Relaxed surfaces of B2Si3C6 (R-3c)

Miller indices refer to the conventional cell with roughly a = 8.1 Å, c = 11.4 Å. A slab's termination, or an adsorbate's site, needn't be the most stable one. Unless it was free, the lattice is the bulk crystal's, which may come from another functional.

A (11-23) slab (16 B, 48 C and 24 Si atoms), relaxed in r2SCAN:
88
Lattice="6.0835 0 0 -0.7724 12.8707 0 0 0 24.8854" pbc="T T F"
B 0.414 2.328 6.798
C 1.351 3.368 7.024
C 0.228 1.056 7.427
C 1.515 10.514 7.529
B 1.965 11.897 7.505
C 3.249 0.365 7.674
C 5.294 8.342 7.698
Si 1.957 1.616 7.946
C 3.929 8.006 8.042
Si -0.149 10.11 8.11
B 0.307 7.398 8.217
Si 4.983 0.272 8.32
Si 1.089 4.466 8.438
Si 4.09 6.153 8.361
Si 2.563 9.247 8.42
C 4.517 11.242 8.442
C -0.161 5.874 8.46
C 2.799 5.043 9.041
C 3.553 10.675 9.216
C 1.276 8.23 9.283
B 5.051 8.047 9.386
C 2.255 2.411 9.615
B 3.318 3.619 9.623
C 0.065 9.166 9.767
C 1.017 3.406 10.049
C 5.48 6.488 9.959
C 5.262 0.794 10.161
C 2.482 5.611 10.565
Si 1.238 6.993 10.655
Si 5.676 2.518 10.855
C 4.237 3.71 10.939
Si 3.241 11.389 10.903
B -0.536 12.76 10.973
B 1.942 4.185 11.085
C 4.074 0.389 11.207
Si 2.631 1.564 11.246
Si 4.285 5.592 11.179
Si 0.186 9.97 11.407
C 5.022 11.342 11.556
C 1.976 10.406 11.823
C 1.194 0.677 12.011
C 2.99 3.298 11.954
C 1.437 7.75 12.358
B 2.503 8.982 12.364
B 5.03 0.462 12.522
C 0.012 1.694 12.528
C 4.543 6.146 12.932
C 0.255 8.766 12.874
C 4.785 11.908 13.062
C 1.738 10.972 13.33
Si 0.491 12.344 13.478
Si 4.902 7.879 13.64
Si 3.248 3.852 13.706
C 3.459 9.055 13.678
B 5.591 5.259 13.8
C 3.295 5.733 13.947
B 1.212 9.554 13.912
Si 1.857 6.925 14.031
Si 3.519 10.925 13.982
Si 0.211 2.451 14.231
C 5.05 3.833 14.32
C 2.27 8.65 14.724
C 0.432 6.038 14.837
C 2.053 2.955 14.927
C 1.385 0.278 15.118
B 4.215 5.824 15.263
C 5.278 7.033 15.27
B 2.482 1.397 15.5
C 0.173 1.213 15.603
C 3.207 11.639 15.67
C 4.734 4.401 15.844
C 1.611 3.57 16.425
Si 0.36 4.977 16.448
C 2.243 11.072 16.444
Si 4.97 0.196 16.466
Si 3.443 3.291 16.524
Si 2.55 9.172 16.566
B 1.142 2.046 16.668
C 3.604 1.438 16.844
Si 0.826 12.204 16.775
Si 5.576 7.827 16.94
C 2.239 1.101 17.187
C 4.284 9.079 17.212
B 4.795 10.417 17.38
C 5.246 11.8 17.357
C 1.221 8.387 17.459
C 0.098 6.076 17.861
B 1.036 7.115 18.087

A (11-23) slab (16 B, 48 C and 24 Si atoms), relaxed in r2SCAN:
88
Lattice="6.0835 0 0 -0.7724 12.8707 0 0 0 25.109" pbc="T T F"
C 1.628 12.486 6.882
C 2.852 12.655 7.08
B 1.283 4.943 7.554
C 0.996 3.591 7.683
C -0.116 10.431 7.734
B 4.465 0.924 7.757
C 4.093 2.422 7.982
C 4.613 10.033 8.134
Si 0.298 12.22 8.101
B 1.006 9.552 8.214
C 5.944 0.674 8.301
Si 2.743 3.444 8.346
Si 4.786 8.231 8.418
Si 5.85 2.539 8.577
C 0.541 8.03 8.599
Si 3.4 11.325 8.572
Si 1.698 6.56 8.66
C 3.518 7.084 9.062
C 4.833 0.088 9.214
C 1.969 10.45 9.278
B -0.262 10.23 9.416
B 4.083 5.737 9.739
C 3.022 4.561 9.814
C 0.805 11.452 9.762
C 0.158 8.702 10.072
C 1.807 5.553 10.264
C -0.003 3.016 10.379
C 3.242 7.791 10.587
Si 1.992 9.195 10.669
Si 4.798 0.707 10.968
C 5.016 5.908 11.044
Si 0.37 4.709 11.082
B 1.046 2.098 11.172
B 2.751 6.387 11.222
Si 5.043 7.79 11.246
C 4.847 2.578 11.375
Si 0.968 12.187 11.446
Si 3.42 3.755 11.464
C 0.491 0.67 11.655
C 2.749 12.621 11.925
C 3.8 5.52 12.103
C 1.979 2.893 12.238
C 2.227 9.945 12.362
B 3.287 11.195 12.425
B 5.791 2.632 12.684
C 0.767 3.882 12.747
C 1.015 10.934 12.871
C 5.278 8.307 13.006
C 0.244 1.206 13.184
C 3.275 0.286 13.454
Si -0.426 10.072 13.645
Si 2.026 1.64 13.663
C 4.23 11.249 13.734
Si 4.034 6.037 13.863
B 0.243 7.44 13.887
B 1.948 11.729 13.937
Si 2.624 9.118 14.027
Si 5.052 0.249 14.141
C 4.062 7.919 14.065
Si 1.002 4.632 14.44
C -0.248 6.036 14.522
C 2.997 10.811 14.73
C 1.187 8.274 14.845
C 2.836 5.125 15.037
C 2.189 2.374 15.347
C -0.028 9.266 15.295
B 4.995 8.09 15.37
B 3.256 3.596 15.693
C 1.025 3.376 15.831
C 5.017 0.868 15.895
C 5.559 6.743 16.047
Si 1.296 7.267 16.449
Si 5.678 2.502 16.537
C 2.453 5.797 16.51
Si 3.228 11.288 16.532
Si 4.291 5.596 16.691
C 3.906 0.282 16.808
Si 0.251 10.383 16.763
B 1.988 4.275 16.895
Si 2.696 1.607 17.008
C 4.464 3.794 16.975
C 4.985 11.405 17.127
B 5.385 0.032 17.352
C 3.11 3.396 17.375
C 1.998 10.235 17.426
B 1.711 8.884 17.555
C 0.142 1.172 18.029
C 1.366 1.341 18.227

A (01-12) slab (12 B, 36 C and 18 Si atoms), relaxed in r2SCAN:
66
Lattice="6.0835 0 0 0 8.0387 0 0 0 25.5361" pbc="T T F"
Si 2.566 1.24 7.118
Si 5.608 2.78 7.118
C 4.381 1.495 7.227
C 1.339 2.524 7.227
C 0.755 5.045 7.289
C 3.797 7.013 7.289
B 1.855 4.044 7.429
B 4.897 8.014 7.429
C 5.486 4.507 7.567
C 2.444 7.551 7.567
Si 4.194 5.522 8.336
Si 1.152 6.536 8.336
B 0.57 4.199 8.78
C 2.801 4.424 8.759
C 5.843 7.634 8.759
B 3.612 7.859 8.78
C 3.998 1.469 8.886
C 0.956 2.55 8.886
Si 5.832 1.257 9.619
Si 2.79 2.763 9.619
C 1.615 5.191 9.57
C 4.657 6.867 9.57
Si 1.755 5.288 11.385
Si 4.797 6.77 11.385
C 6.057 1.168 11.484
C 3.016 2.851 11.484
B 1.017 0.012 11.954
B 4.059 4.007 11.954
C 3.536 5.53 11.962
C 0.494 6.528 11.962
C 4.849 0.397 12.323
C 1.808 3.622 12.323
Si 3.404 1.491 12.768
Si 0.362 2.528 12.768
C 1.959 0.397 13.213
C 5.001 3.622 13.213
B 5.791 0.012 13.582
B 2.75 4.007 13.582
C 3.272 5.53 13.574
C 0.231 6.528 13.574
C 0.751 1.168 14.053
C 3.793 2.851 14.053
Si 5.053 5.288 14.152
Si 2.011 6.77 14.152
Si 0.976 1.257 15.917
Si 4.018 2.763 15.917
C 5.193 5.191 15.966
C 2.151 6.867 15.966
C 2.811 1.469 16.65
C 5.852 2.55 16.65
B 0.155 4.199 16.756
C 4.007 4.424 16.777
C 0.965 7.634 16.777
B 3.197 7.859 16.756
Si 2.614 5.522 17.2
Si 5.656 6.536 17.2
C 1.322 4.507 17.969
C 4.364 7.551 17.969
B 4.953 4.044 18.107
B 1.911 8.014 18.107
C 6.053 5.045 18.247
C 3.011 7.013 18.247
C 2.427 1.495 18.31
C 5.469 2.524 18.31
Si 4.242 1.24 18.418
Si 1.2 2.78 18.418

A (10-11) slab (8 B, 24 C and 12 Si atoms), relaxed in r2SCAN:
44
Lattice="6.0835 0 0 -0.7724 6.0343 0 0 0 26.0612" pbc="T T F"
C 2.843 2.507 7.666
C 3.101 3.91 7.807
B 3.932 1.544 8.222
Si 1.581 4.772 8.371
C 1.904 1.696 8.504
Si 5.108 4.18 8.452
C 2.879 0.481 8.745
C 4.981 2.369 9.103
B 2.582 3.116 9.276
Si 0.369 1.369 9.609
C 5.265 5.518 9.813
C 3.818 2.563 10.218
Si 3.403 0.707 10.537
C 4.076 5.65 10.943
B 0.31 5.079 10.96
C 0.76 1.367 11.493
Si 4.041 3.844 11.54
C 1.965 0.275 11.589
B 5.805 0.273 12.044
C -0.265 4.113 12.12
Si 0.998 2.839 12.614
C 2.775 3.441 12.847
C -0.554 5.313 13.214
Si 1.224 5.914 13.447
C 2.487 4.641 13.942
B 3.273 2.446 14.018
C 1.029 2.444 14.472
Si 4.264 4.91 14.521
C 2.234 1.353 14.568
C 4.229 3.104 15.118
B 1.912 3.674 15.101
Si 5.674 2.012 15.524
C 5.259 0.156 15.844
C 3.04 3.235 16.248
Si 2.625 1.35 16.452
B -0.36 5.638 16.785
C 4.097 0.351 16.958
C 0.115 2.239 17.316
C 1.09 1.023 17.557
Si 3.198 4.573 17.61
Si 0.64 3.981 17.691
B 5.146 1.175 17.839
C 5.205 4.844 18.254
C 0.151 0.212 18.395

A (10-14) slab (16 B, 48 C and 24 Si atoms), relaxed in r2SCAN:
88
Lattice="8.0387 0 0 0 10.0812 0 0 0 24.5842" pbc="T T F"
C 0.77 0.183 7.022
C 6.961 4.906 7.018
B 0.043 3.887 7.348
B 0.183 8.993 7.311
C 1.489 3.545 7.409
Si 5.947 3.533 7.428
C 6.849 8.42 7.698
Si 1.098 1.772 7.781
Si 6.854 6.539 7.762
C 7.328 2.422 7.932
C 0.265 7.654 8.123
C 4.373 3.196 8.33
B 3.999 1.65 8.614
Si 2.669 4.041 8.656
B 4.041 6.618 8.723
C 3.817 8.167 8.759
Si 5.511 9.071 8.854
C 2.467 1.42 9.117
C 2.767 5.809 9.234
C 5.607 6.385 9.164
C 5.174 0.769 9.362
Si 1.434 7.217 9.514
Si 6.526 2.086 9.58
C 5.124 3.348 9.825
C 2.825 8.505 9.752
C 2.519 2.761 10.091
C 5.555 7.705 10.15
Si 2.737 0.118 10.427
Si 5.243 5.093 10.447
B 4.009 2.458 10.548
B 3.997 7.515 10.459
C 3.536 5.979 10.7
C 4.422 0.916 10.838
C 7.662 1.849 11.022
C 0.382 6.883 11.034
B 8.034 0.316 11.321
B 8.018 5.349 11.327
Si 1.256 2.733 11.443
Si 6.802 7.743 11.497
C 1.503 0.073 11.8
C 6.502 5.067 11.818
C 1.109 4.477 12.088
C 6.92 9.501 12.085
Si 5.544 0.692 12.332
Si 2.494 5.776 12.252
C 6.929 1.991 12.496
C 1.119 7.048 12.5
C 1.536 1.4 12.766
C 6.536 6.395 12.784
Si 6.782 3.735 13.141
Si 1.237 8.806 13.087
B 0.021 1.119 13.257
B 0.005 6.152 13.263
C 7.657 9.666 13.55
C 0.376 4.619 13.562
C 3.616 5.552 13.747
C 4.502 0.489 13.884
B 4.029 4.01 14.037
Si 2.796 1.375 14.137
B 4.042 9.034 14.125
Si 5.302 6.35 14.157
C 2.484 8.844 14.435
C 5.519 3.707 14.493
C 2.915 3.119 14.759
C 5.214 8.044 14.832
Si 1.512 4.382 15.004
Si 6.605 9.332 15.07
C 2.865 5.699 15.222
C 2.432 0.082 15.42
C 5.271 0.659 15.35
C 5.572 5.047 15.467
Si 2.528 7.478 15.73
C 4.221 8.382 15.825
Si 5.37 2.427 15.928
B 3.998 9.931 15.861
B 4.04 4.818 15.97
C 3.666 3.271 16.254
C 7.774 8.895 16.461
C 0.711 4.046 16.652
Si 6.94 4.696 16.803
Si 1.185 10.01 16.822
C 1.189 8.129 16.886
B 7.995 2.581 17.236
Si 2.092 2.935 17.156
C 6.55 2.923 17.176
B 7.855 7.556 17.274
C 1.078 1.562 17.566
C 7.269 6.284 17.563
